Relaxed structures: Sr4SbAsBr2

In Sr4SbAsBr2, a fraction x of the As atoms was replaced by Bi. Every composition used one cell of 16 atoms with 2 of these sites, and the atoms and the lattice relaxed.

Sr8BiSb2AsBr4 (Pm), relaxed in PBEsol (GPAW):
{"group": "Pm", "cell": {"a": 9.092, "b": 4.693, "c": 13.111, "beta": 92.89}, "sites": [["As", "1b", 0.252, 0.5, 0.7486], ["Bi", "1a", 0.0112, 0, 0.0005], ["Br", "1a", 0.5077, 0, 0.9928], ["Br", "1a", 0.995, 0, 0.5043], ["Br", "1b", 0.2445, 0.5, 0.257], ["Br", "1b", 0.7517, 0.5, 0.749], ["Sb", "1a", 0.4933, 0, 0.5013], ["Sb", "1b", 0.7442, 0.5, 0.2493], ["Sr", "1a", 0.0301, 0, 0.754], ["Sr", "1a", 0.4743, 0, 0.743], ["Sr", "1a", 0.5049, 0, 0.2584], ["Sr", "1a", 0.985, 0, 0.2461], ["Sr", "1b", 0.2502, 0.5, 0.9807], ["Sr", "1b", 0.2581, 0.5, 0.5155], ["Sr", "1b", 0.7298, 0.5, 0.4945], ["Sr", "1b", 0.7678, 0.5, 0.005]]}

Sr8BiSb2AsBr4 (Pm), relaxed in r2SCAN (VASP):
{"group": "Pm", "cell": {"a": 9.235, "b": 4.748, "c": 13.307, "beta": 92.54}, "sites": [["As", "1b", 0.2514, 0.5, 0.7485], ["Bi", "1a", 0.0107, 0, 0.9998], ["Br", "1a", 0.5069, 0, 0.9916], ["Br", "1a", 0.9957, 0, 0.505], ["Br", "1b", 0.2448, 0.5, 0.2575], ["Br", "1b", 0.7514, 0.5, 0.7491], ["Sb", "1a", 0.4939, 0, 0.502], ["Sb", "1b", 0.7448, 0.5, 0.2493], ["Sr", "1a", 0.0311, 0, 0.7547], ["Sr", "1a", 0.4721, 0, 0.7425], ["Sr", "1a", 0.5071, 0, 0.2601], ["Sr", "1a", 0.9842, 0, 0.2443], ["Sr", "1b", 0.2474, 0.5, 0.9791], ["Sr", "1b", 0.2599, 0.5, 0.5169], ["Sr", "1b", 0.729, 0.5, 0.4939], ["Sr", "1b", 0.7696, 0.5, 0.0058]]}
